Relaxed structures: Cmcm SrSn(010) on P63/mmc Be(0001)

4 cells of SrSn(010) on 21 of Be(0001), with [102] along [3-2-10]; the film is strained by +2.2% and −0.3% in the plane and −0.2% along its normal. The learned potential PET-MAD placed the film on the substrate, for up to three pairs of terminations. DFT then relaxed up to 6 Å on each side of the interface, with the rest of the substrate held and the rest of the film rigid, and the same atoms of each slab alone.

The interface (126 Be, 16 Sn and 16 Sr atoms), relaxed in r2SCAN+rVV10:
158
Lattice="-3.3921 9.7922 0 -6.7842 -7.8338 0 0 0 34.56" pbc="T T F"
Be -6.785 -6.527 6.775
Be -5.654 -4.569 6.775
Be -6.785 -2.61 6.775
Be -4.524 -2.611 6.775
Be -2.262 -2.611 6.775
Be -7.916 -0.652 6.775
Be -5.654 -0.652 6.775
Be -3.393 -0.652 6.775
Be -1.132 -0.652 6.775
Be -9.046 1.306 6.775
Be -6.785 1.306 6.775
Be -4.524 1.306 6.775
Be -2.262 1.306 6.775
Be -7.916 3.265 6.775
Be -5.654 3.265 6.775
Be -3.393 3.265 6.775
Be -1.132 3.265 6.775
Be -6.785 5.223 6.775
Be -4.524 5.223 6.775
Be -2.262 5.223 6.775
Be -3.393 7.182 6.775
Be -6.784 -5.219 8.605
Be -4.523 -5.219 8.605
Be -7.915 -3.261 8.605
Be -5.654 -3.261 8.605
Be -3.392 -3.261 8.605
Be -9.046 -1.302 8.605
Be -6.784 -1.302 8.605
Be -4.523 -1.302 8.605
Be -2.261 -1.303 8.605
Be -7.915 0.656 8.605
Be -5.654 0.656 8.605
Be -3.392 0.656 8.605
Be -1.131 0.656 8.605
Be -9.046 2.614 8.605
Be -6.784 2.614 8.605
Be -4.523 2.614 8.605
Be -2.261 2.614 8.605
Be -5.654 4.573 8.605
Be -3.392 4.573 8.605
Be -4.523 6.531 8.605
Be -3.392 8.49 8.605
Be -6.781 -6.527 10.39
Be -7.912 -4.568 10.39
Be -5.651 -4.568 10.39
Be -6.781 -2.61 10.39
Be -4.52 -2.61 10.39
Be -7.912 -0.651 10.39
Be -5.651 -0.651 10.39
Be -3.389 -0.651 10.39
Be -1.128 -0.651 10.39
Be -9.043 1.307 10.39
Be -6.781 1.307 10.39
Be -4.52 1.307 10.39
Be -2.259 1.307 10.39
Be -7.912 3.266 10.39
Be -5.651 3.266 10.39
Be -3.389 3.266 10.39
Be -6.781 5.224 10.39
Be -4.52 5.224 10.39
Be -2.259 5.224 10.39
Be -5.651 7.183 10.39
Be -3.389 7.183 10.39
Be -6.785 -5.218 12.198
Be -4.522 -5.217 12.215
Be -7.915 -3.258 12.191
Be -5.653 -3.26 12.197
Be -3.391 -3.261 12.19
Be -6.786 -1.3 12.189
Be -4.523 -1.302 12.209
Be -2.262 -1.299 12.194
Be -7.914 0.661 12.206
Be -5.654 0.657 12.196
Be -3.391 0.658 12.204
Be -1.13 0.657 12.188
Be -9.046 2.614 12.196
Be -6.783 2.616 12.188
Be -4.523 2.616 12.196
Be -2.262 2.616 12.196
Be -5.655 4.574 12.193
Be -3.391 4.575 12.215
Be -4.524 6.533 12.189
Be -2.262 6.532 12.194
Be -3.392 8.49 12.213
Be -6.772 -6.523 13.991
Be -7.904 -4.565 13.997
Be -5.641 -4.561 14.044
Be -6.778 -2.609 13.985
Be -4.518 -2.603 14.003
Be -2.257 -2.603 13.984
Be -1.126 -0.655 14
Be -7.911 -0.645 14.001
Be -5.644 -0.646 14.006
Be -3.382 -0.644 14.04
Be -6.774 1.304 13.994
Be -4.514 1.316 14.014
Be -2.257 1.313 13.988
Be -7.915 3.268 14.001
Be -5.644 3.273 13.99
Be -3.383 3.271 14.034
Be -6.768 5.226 14.013
Be -4.519 5.225 14.011
Be -2.253 5.235 14.014
Be -3.381 7.185 14.007
Be -9.036 1.318 14.056
Be -1.14 0.652 15.746
Be -6.797 2.611 15.74
Be -6.798 -5.218 15.841
Be -7.923 -3.27 15.801
Be -3.404 -3.257 15.788
Be -5.668 -3.244 15.849
Be -6.79 -1.302 15.757
Be -2.262 -1.303 15.845
Be -5.667 0.655 15.845
Be -4.537 2.615 15.835
Be -2.262 2.608 15.828
Be -4.531 6.537 15.763
Be -2.268 6.531 15.849
Be -4.537 -1.312 15.912
Be -7.905 0.65 15.9
Be -3.392 0.673 15.879
Be -9.056 2.631 15.874
Be -7.909 4.567 15.945
Be -5.662 4.568 15.856
Be -3.404 4.585 15.947
Be -3.419 8.49 15.935
Sr -7.149 -2.05 18.597
Sr -1.211 1.342 18.599
Sr -6.3 2.359 18.598
Sr -5.448 6.729 18.596
Sn -5.031 -4.759 19.518
Sn -4.178 -0.354 19.518
Sn -9.265 0.628 19.509
Sn -3.326 4.057 19.523
Sn -4.599 -2.558 21.426
Sn -3.754 1.851 21.425
Sn -8.841 2.83 21.425
Sn -2.904 6.261 21.427
Sr -7.568 -4.269 21.948
Sr -1.631 -0.843 21.949
Sr -6.723 0.138 21.947
Sr -5.874 4.544 21.953
Sr -4.604 -2.557 24.77
Sr -3.756 1.849 24.77
Sr -8.845 2.828 24.77
Sr -2.908 6.256 24.77
Sn -7.571 -4.266 25.472
Sn -1.635 -0.839 25.472
Sn -6.723 0.141 25.472
Sn -5.875 4.547 25.472
Sn -7.141 -2.065 27.434
Sn -1.205 1.362 27.434
Sn -6.293 2.342 27.434
Sn -5.445 6.748 27.434
Sr -5.021 -4.761 27.921
Sr -4.173 -0.355 27.921
Sr -9.261 0.624 27.921
Sr -3.325 4.052 27.921

The strained slab of Cmcm SrSn(010) alone (16 Sn and 16 Sr atoms), relaxed in r2SCAN+rVV10:
32
Lattice="-3.3921 9.7922 0 -6.7842 -7.8338 0 0 0 22.4" pbc="T T F"
Sr -7.147 -2.068 6.648
Sr -1.211 1.359 6.648
Sr -6.299 2.338 6.648
Sr -5.451 6.745 6.648
Sn -5.027 -4.761 7.178
Sn -4.179 -0.355 7.178
Sn -9.267 0.625 7.178
Sn -3.331 4.052 7.178
Sn -4.606 -2.557 9.119
Sn -3.758 1.849 9.119
Sn -8.846 2.828 9.119
Sn -2.91 6.256 9.119
Sr -7.574 -4.272 9.834
Sr -1.637 -0.844 9.834
Sr -6.726 0.135 9.834
Sr -5.878 4.541 9.834
Sr -4.608 -2.562 12.558
Sr -3.76 1.844 12.558
Sr -8.848 2.823 12.558
Sr -2.912 6.25 12.558
Sn -7.574 -4.271 13.26
Sn -1.638 -0.844 13.26
Sn -6.726 0.135 13.26
Sn -5.878 4.542 13.26
Sn -7.145 -2.07 15.221
Sn -1.208 1.357 15.221
Sn -6.297 2.336 15.221
Sn -5.449 6.743 15.221
Sr -5.024 -4.766 15.708
Sr -4.176 -0.36 15.708
Sr -9.264 0.619 15.708
Sr -3.328 4.047 15.708
